Trigonal ScIr2Ga4 from first principles

The starting structure is a guess, made by putting other elements into another crystal's structure, and relaxing or resizing it with learned potentials.

Method
We optimised the atoms and lattice with plane-wave r2SCAN, keeping the symmetry. For comparison we relaxed it with the hybrid HSE06.

Computing times, on virtual CPUs of a shared AMD EPYC server
Method | k-points | One run
r2SCAN | 11×11×11 | 80 s on 1 CPU
r2SCAN+SOC | 11×11×11 | 97 s on 2 CPUs
HSE06 | 9×9×9 | 49 s on 12 CPUs
HSE12s | 9×9×9 | 64 s on 12 CPUs
One run is the wall time to compute the 7-atom cell from scratch, at fixed geometry with those k-points, plus any analysis of its bands, orbitals and charges, which differs between methods.

The resistivity is only the part that phonons cause in a perfect, ordered crystal, by the Boltzmann equation with harmonic phonons and no thermal expansion. In tests, half of 74 compounds measured 1.1 to 2 times r2SCAN's value, or 1.2 to 2.1 times PBEsol's, in part from their defects. A quarter measured more, carbides often several times as much, and a few about a third less than was computed. Spin-orbit coupling is left out, and can matter with Ir: in tests with Ta, W, Re, Ir and Pt, leaving it out put the resistivity 4 to 36% low. The mean over directions is the inverse of the mean conductivity, and is near a polycrystal's value. HSE06 tends to make a metal's bands too wide and its moments too large, so a GGA is often nearer to measurement.

Structure
data_ScIr2Ga4
_symmetry_space_group_name_H-M 'R-3m'
_symmetry_Int_Tables_number 166
_cell_length_a 4.317
_cell_length_b 4.317
_cell_length_c 20.853
_cell_angle_alpha 90
_cell_angle_beta 90
_cell_angle_gamma 120
loop_
_atom_site_label
_atom_site_fract_x
_atom_site_fract_y
_atom_site_fract_z
Sc1 0 0 0
Ga1 0 0 0.1343
Ga2 0 0 0.3933
Ir1 0 0 0.2549

Properties
Method | Formation energy (eV/atom) | Volume per atom (Å³) | Resistivity from phonons at 300 K (mean over directions), in μΩ cm
r2SCAN | −0.682 | 16.02 | 21.7
HSE06 | −0.747 | 16.03 | n/a

It has no band gap in r2SCAN, and the states at the Fermi level are mainly Ga p, Ir d and Sc d. It has none in HSE06 or HSE12s either.

Stability
At 0 K, r2SCAN finds no imaginary vibration in a supercell of 448 atoms.